Relaxed structures: Ba2CdSb2

In Ba2CdSb2, every Ba atom was replaced by Ca or Sr. Each began in the structure of Ba2CdSb2, and the atoms and the lattice relaxed within its symmetry.

Ba2CdSb2 (Cmc21), relaxed in PBEsol (GPAW):
{"group": "Cmc2_1", "cell": {"a": 4.856, "b": 18.099, "c": 8.358}, "sites": [["Ba", "4a", 0, 0.0323, 0.9976], ["Ba", "4a", 0, 0.2067, 0.6673], ["Cd", "4a", 0, 0.4095, 0.847], ["Sb", "4a", 0, 0.1688, 0.269], ["Sb", "4a", 0, 0.436, 0.2038]]}

Ba2CdSb2 (Cmc21), relaxed in WC (SIESTA):
{"group": "Cmc2_1", "cell": {"a": 4.855, "b": 18.061, "c": 8.282}, "sites": [["Ba", "4a", 0, 0.0304, 0.999], ["Ba", "4a", 0, 0.2077, 0.6645], ["Cd", "4a", 0, 0.4096, 0.8482], ["Sb", "4a", 0, 0.1688, 0.2645], ["Sb", "4a", 0, 0.4334, 0.2086]]}

Ca2CdSb2 (Cmc21), relaxed in HSE06 (VASP):
{"group": "Cmc2_1", "cell": {"a": 4.643, "b": 17.527, "c": 7.391}, "sites": [["Ca", "4a", 0, 0.0245, 0.0083], ["Ca", "4a", 0, 0.1979, 0.6847], ["Cd", "4a", 0, 0.4017, 0.8383], ["Sb", "4a", 0, 0.1786, 0.2268], ["Sb", "4a", 0, 0.4334, 0.2265]]}

Ca2CdSb2 (Cmc21), relaxed in PBEsol (GPAW):
{"group": "Cmc2_1", "cell": {"a": 4.609, "b": 17.253, "c": 7.157}, "sites": [["Ca", "4a", 0, 0.0207, 0.0073], ["Ca", "4a", 0, 0.1981, 0.6959], ["Cd", "4a", 0, 0.4016, 0.8335], ["Sb", "4a", 0, 0.1787, 0.218], ["Sb", "4a", 0, 0.4317, 0.23]]}

Ca2CdSb2 (Cmc21), relaxed in r2SCAN (VASP):
{"group": "Cmc2_1", "cell": {"a": 4.633, "b": 17.494, "c": 7.434}, "sites": [["Ca", "4a", 0, 0.0252, 0.0086], ["Ca", "4a", 0, 0.1986, 0.6798], ["Cd", "4a", 0, 0.4029, 0.8396], ["Sb", "4a", 0, 0.1785, 0.2302], ["Sb", "4a", 0, 0.4328, 0.2265]]}

Ca2CdSb2 (Cmc21), relaxed in WC (SIESTA):
{"group": "Cmc2_1", "cell": {"a": 4.633, "b": 17.287, "c": 7.067}, "sites": [["Ca", "4a", 0, 0.0184, 0.0082], ["Ca", "4a", 0, 0.1977, 0.7031], ["Cd", "4a", 0, 0.4009, 0.8303], ["Sb", "4a", 0, 0.1791, 0.2094], ["Sb", "4a", 0, 0.4308, 0.2337]]}

Sr2CdSb2 (Cmc21), relaxed in HSE06 (VASP):
{"group": "Cmc2_1", "cell": {"a": 4.771, "b": 17.958, "c": 7.968}, "sites": [["Cd", "4a", 0, 0.4063, 0.8445], ["Sb", "4a", 0, 0.1729, 0.2521], ["Sb", "4a", 0, 0.4343, 0.2154], ["Sr", "4a", 0, 0.0282, 0.0035], ["Sr", "4a", 0, 0.2026, 0.6692]]}

Sr2CdSb2 (Cmc21), relaxed in WC (SIESTA):
{"group": "Cmc2_1", "cell": {"a": 4.737, "b": 17.733, "c": 7.7}, "sites": [["Cd", "4a", 0, 0.4061, 0.8423], ["Sb", "4a", 0, 0.1734, 0.243], ["Sb", "4a", 0, 0.4316, 0.2213], ["Sr", "4a", 0, 0.0245, 0.0044], ["Sr", "4a", 0, 0.203, 0.6736]]}

Sr2CdSb2 (Cmc21), held on the lattice of Ba2CdSb2, relaxed in HSE06 (VASP):
{"group": "Cmc2_1", "cell": {"a": 4.906, "b": 18.405, "c": 8.497}, "sites": [["Cd", "4a", 0, 0.4088, 0.8475], ["Sb", "4a", 0, 0.17, 0.2642], ["Sb", "4a", 0, 0.4362, 0.2098], ["Sr", "4a", 0, 0.0302, 0.0059], ["Sr", "4a", 0, 0.2024, 0.6572]]}

Sr2CdSb2 (Cmc21), held on the lattice of Ba2CdSb2, relaxed in PBEsol (GPAW):
{"group": "Cmc2_1", "cell": {"a": 4.856, "b": 18.1, "c": 8.358}, "sites": [["Cd", "4a", 0, 0.4099, 0.8475], ["Sb", "4a", 0, 0.1696, 0.2638], ["Sb", "4a", 0, 0.4349, 0.2102], ["Sr", "4a", 0, 0.0291, 0.0041], ["Sr", "4a", 0, 0.204, 0.6591]]}

Sr2CdSb2 (Cmc21), held on the lattice of Ba2CdSb2, relaxed in r2SCAN (VASP):
{"group": "Cmc2_1", "cell": {"a": 4.92, "b": 18.448, "c": 8.493}, "sites": [["Cd", "4a", 0, 0.4094, 0.8476], ["Sb", "4a", 0, 0.1696, 0.2636], ["Sb", "4a", 0, 0.4358, 0.2102], ["Sr", "4a", 0, 0.0296, 0.0053], ["Sr", "4a", 0, 0.203, 0.6579]]}

Sr2CdSb2 (Cmc21), held on the lattice of Ba2CdSb2, relaxed in WC (SIESTA):
{"group": "Cmc2_1", "cell": {"a": 4.855, "b": 18.061, "c": 8.284}, "sites": [["Cd", "4a", 0, 0.4095, 0.8494], ["Sb", "4a", 0, 0.17, 0.2593], ["Sb", "4a", 0, 0.433, 0.2143], ["Sr", "4a", 0, 0.0283, 0.0048], ["Sr", "4a", 0, 0.2048, 0.6569]]}
